Relaxed crystal structures

La2BiTe (I41/amd), relaxed in PBEsol:
{"group": "I4_1/amd", "origin": 2, "cell": {"a": 6.473, "c": 12.962}, "sites": [["La", "8e", 0, 0.25, 0.125], ["Bi", "4a", 0, 0.75, 0.125], ["Te", "4b", 0, 0.25, 0.375]]}

La4Bi3Br (I4/mmm), relaxed in r2SCAN+rVV10:
{"group": "I4/mmm", "cell": {"a": 6.526, "c": 13.039}, "sites": [["La", "4c", 0, 0.5, 0], ["La", "4e", 0, 0, 0.2473], ["Bi", "2a", 0, 0, 0], ["Bi", "4d", 0, 0.5, 0.25], ["Br", "2b", 0, 0, 0.5]]}

Dy5CoBi2 (Pnma), relaxed in r2SCAN+rVV10:
{"group": "Pnma", "cell": {"a": 12.219, "b": 8.817, "c": 7.928}, "sites": [["Dy", "4c", 0.0023, 0.25, 0.0532], ["Dy", "4c", 0.1904, 0.25, 0.6167], ["Dy", "4c", 0.2991, 0.25, 0.1531], ["Dy", "8d", 0.0634, 0.5383, 0.3235], ["Co", "4c", 0.0092, 0.25, 0.433], ["Bi", "8d", 0.1732, 0.0091, 0.9279]]}

Sc2BiO (P4/nmm), relaxed in r2SCAN+rVV10:
{"group": "P4/nmm", "origin": 2, "cell": {"a": 4.1, "c": 9.447}, "sites": [["O", "2a", 0.75, 0.25, 0], ["Sc", "2c", 0.25, 0.25, 0.082], ["Sc", "2b", 0.75, 0.25, 0.5], ["Bi", "2c", 0.25, 0.25, 0.7239]]}

YScBiO (P4/nmm), relaxed in r2SCAN+rVV10:
{"group": "P4/nmm", "origin": 2, "cell": {"a": 4.249, "c": 9.58}, "sites": [["O", "2a", 0.75, 0.25, 0], ["Y", "2c", 0.25, 0.25, 0.0974], ["Sc", "2b", 0.75, 0.25, 0.5], ["Bi", "2c", 0.25, 0.25, 0.7129]]}
